Relaxed structures from a DFT study of cyclo[CH(SiI)CHCHCHCH] adsorbed on Si-terminated TiSi(210) (axes b < c < a)

They can include metastable forms and reference structures, such as a clean host or a free molecule. Learned potentials proposed many of the starting structures, and made any amorphous part.

A slab (C5H5ISi33Ti32), relaxed in rev-vdW-DF2 with the first 36 atoms held:
76
Lattice="10.9641 0 0 -4.5495 8.8918 0 0 0 25" pbc="T T F"
Si -0.157 1.901 6
Si 4.657 3.206 6
Si -2.432 6.347 6
Si 2.382 7.652 6
Ti 2.087 3.151 6.142
Ti 6.984 4.295 6.142
Ti -0.188 7.597 6.142
Ti 4.709 8.741 6.142
Ti 1.447 0.019 6.636
Ti 6.344 1.162 6.636
Ti -0.828 4.465 6.636
Ti 4.069 5.608 6.636
Si 3.774 1.107 6.778
Si 8.588 2.413 6.778
Si 1.499 5.553 6.778
Si 6.313 6.859 6.778
Si 8.401 0.67 8.426
Si 2.251 1.975 8.426
Si 6.126 5.116 8.426
Si -0.024 6.421 8.426
Ti -0.319 1.92 8.568
Ti 4.578 3.064 8.568
Ti -2.594 6.366 8.568
Ti 2.303 7.51 8.568
Ti 7.73 3.234 9.062
Ti 1.663 4.377 9.062
Ti 5.455 7.68 9.062
Ti -0.612 8.823 9.062
Si 6.182 1.181 9.204
Si -0.907 4.322 9.204
Si 3.907 5.627 9.204
Si -3.182 8.768 9.204
Si -0.155 0.744 10.852
Si 3.72 3.885 10.852
Si -2.43 5.19 10.852
Si 1.445 8.331 10.852
Ti 8.236 0.69 11.039
Ti 2.173 1.817 11.03
Ti 5.957 5.138 11.03
Ti -0.101 6.271 11.042
Ti 5.322 2.005 11.503
Ti -0.746 3.147 11.502
Ti 3.045 6.441 11.506
Ti -3.013 7.598 11.496
Si 7.626 3.133 11.617
Si 1.52 4.343 11.616
Si 5.354 7.562 11.665
Si -0.754 8.813 11.666
Ti 3.595 3.922 13.343
Ti -2.445 5.04 13.345
Ti -0.221 0.629 13.376
Ti 1.341 8.367 13.352
Si 1.321 2.718 13.472
Si 6.191 3.927 13.486
Si -0.899 7.157 13.515
Si 3.903 8.355 13.518
Ti 7.88 1.907 13.762
Ti 0.671 5.242 13.77
Ti 2.949 0.817 13.941
Ti 5.575 6.343 13.916
Si -3.149 7.495 14.061
Si 5.285 1.844 14.162
Si -0.913 3.18 14.177
Si 2.932 6.284 14.167
Si 0.494 0.079 15.675
H 5.375 4.648 16.257
C 5.956 5.534 16.518
H 4.415 7.12 16.519
C 5.457 6.82 16.611
I 2.653 1.296 16.77
H 7.982 4.654 16.968
C 7.329 5.526 16.978
C 6.533 7.703 17.141
C -3.293 6.785 17.378
H -2.321 7.108 17.747
H 6.239 8.35 17.983

A slab (C5H5ISi33Ti32), relaxed in rev-vdW-DF2 with the first 36 atoms held:
76
Lattice="10.9641 0 0 -4.5495 8.8918 0 0 0 25" pbc="T T F"
Si -0.157 1.901 6
Si 4.657 3.206 6
Si -2.432 6.347 6
Si 2.382 7.652 6
Ti 2.087 3.151 6.142
Ti 6.984 4.295 6.142
Ti -0.188 7.597 6.142
Ti 4.709 8.741 6.142
Ti 1.447 0.019 6.636
Ti 6.344 1.162 6.636
Ti -0.828 4.465 6.636
Ti 4.069 5.608 6.636
Si 3.774 1.107 6.778
Si 8.588 2.413 6.778
Si 1.499 5.553 6.778
Si 6.313 6.859 6.778
Si 8.401 0.67 8.426
Si 2.251 1.975 8.426
Si 6.126 5.116 8.426
Si -0.024 6.421 8.426
Ti -0.319 1.92 8.568
Ti 4.578 3.064 8.568
Ti -2.594 6.366 8.568
Ti 2.303 7.51 8.568
Ti 7.73 3.234 9.062
Ti 1.663 4.377 9.062
Ti 5.455 7.68 9.062
Ti -0.612 8.823 9.062
Si 6.182 1.181 9.204
Si -0.907 4.322 9.204
Si 3.907 5.627 9.204
Si -3.182 8.768 9.204
Si -0.155 0.744 10.852
Si 3.72 3.885 10.852
Si -2.43 5.19 10.852
Si 1.445 8.331 10.852
Ti 8.227 0.69 11.034
Ti 2.169 1.829 11.039
Ti 5.965 5.127 11.043
Ti -0.098 6.268 11.028
Ti 5.323 2.016 11.492
Ti -0.736 3.144 11.505
Ti 3.042 6.451 11.537
Ti -3.019 7.588 11.506
Si 5.358 7.573 11.61
Si -0.756 8.798 11.614
Si 7.641 3.112 11.682
Si 1.517 4.361 11.671
Ti -0.196 0.618 13.345
Ti 3.615 3.864 13.347
Ti 1.304 8.377 13.324
Ti -2.475 5.082 13.352
Si 3.923 8.348 13.45
Si 1.312 2.719 13.524
Si 6.195 3.904 13.531
Si -0.959 7.158 13.468
Ti 5.663 6.355 13.749
Ti 2.934 0.825 13.763
Ti 7.853 1.854 13.944
Ti 0.684 5.271 13.929
Si 5.209 1.839 14.159
Si -0.928 3.169 14.156
Si 3.131 6.206 14.237
Si -3.169 7.63 14.202
Si 1.839 7.735 15.605
H 9.257 0.457 16.31
H 8.098 2.865 16.371
C 8.228 0.672 16.588
C 7.619 1.915 16.627
I 0.464 5.753 16.796
C 2.744 8.567 17.153
C 6.321 1.782 17.255
H 5.614 2.598 17.398
C 6.138 0.48 17.628
H 3.157 7.772 17.785
H 5.258 0.059 18.113

A slab (C5H5ISi33Ti32), relaxed in rev-vdW-DF2 with the first 36 atoms held:
76
Lattice="10.9641 0 0 -4.5495 8.8918 0 0 0 25" pbc="T T F"
Si -0.157 1.901 6
Si 4.657 3.206 6
Si -2.432 6.347 6
Si 2.382 7.652 6
Ti 2.087 3.151 6.142
Ti 6.984 4.295 6.142
Ti -0.188 7.597 6.142
Ti 4.709 8.741 6.142
Ti 1.447 0.019 6.636
Ti 6.344 1.162 6.636
Ti -0.828 4.465 6.636
Ti 4.069 5.608 6.636
Si 3.774 1.107 6.778
Si 8.588 2.413 6.778
Si 1.499 5.553 6.778
Si 6.313 6.859 6.778
Si 8.401 0.67 8.426
Si 2.251 1.975 8.426
Si 6.126 5.116 8.426
Si -0.024 6.421 8.426
Ti -0.319 1.92 8.568
Ti 4.578 3.064 8.568
Ti -2.594 6.366 8.568
Ti 2.303 7.51 8.568
Ti 7.73 3.234 9.062
Ti 1.663 4.377 9.062
Ti 5.455 7.68 9.062
Ti -0.612 8.823 9.062
Si 6.182 1.181 9.204
Si -0.907 4.322 9.204
Si 3.907 5.627 9.204
Si -3.182 8.768 9.204
Si -0.155 0.744 10.852
Si 3.72 3.885 10.852
Si -2.43 5.19 10.852
Si 1.445 8.331 10.852
Ti 8.236 0.7 11.013
Ti 2.167 1.825 11.024
Ti 5.965 5.124 11.041
Ti -0.103 6.284 11.035
Ti 5.333 2.015 11.501
Ti -0.742 3.145 11.477
Ti 3.046 6.439 11.503
Ti -3.003 7.606 11.52
Si 1.518 4.356 11.605
Si 5.366 7.563 11.629
Si 7.64 3.116 11.678
Si -0.757 8.831 11.684
Ti -0.209 0.637 13.332
Ti 3.595 3.945 13.347
Ti -2.475 5.07 13.344
Si 1.317 2.745 13.436
Si -0.924 7.132 13.444
Ti 1.321 8.344 13.368
Si 3.866 8.359 13.376
Si 6.192 3.911 13.547
Ti 0.681 5.263 13.755
Ti 5.561 6.369 13.836
Ti 7.888 1.869 13.955
Ti 2.85 0.766 14.05
Si 5.2 1.84 14.129
Si -0.916 3.221 14.122
Si 2.951 6.3 14.204
Si -3.186 7.506 14.181
Si 5.597 8.128 15.604
C -2.546 8.195 16.147
C 3.084 0.28 16.295
C 1.097 1.443 16.303
C 2.484 1.572 16.364
H 0.396 2.273 16.375
H 3.022 2.514 16.457
H -2.348 7.186 16.525
C 0.705 0.014 16.56
H 4.111 0.034 16.557
I 8.196 0.813 16.667
H -4.022 8.781 17.652
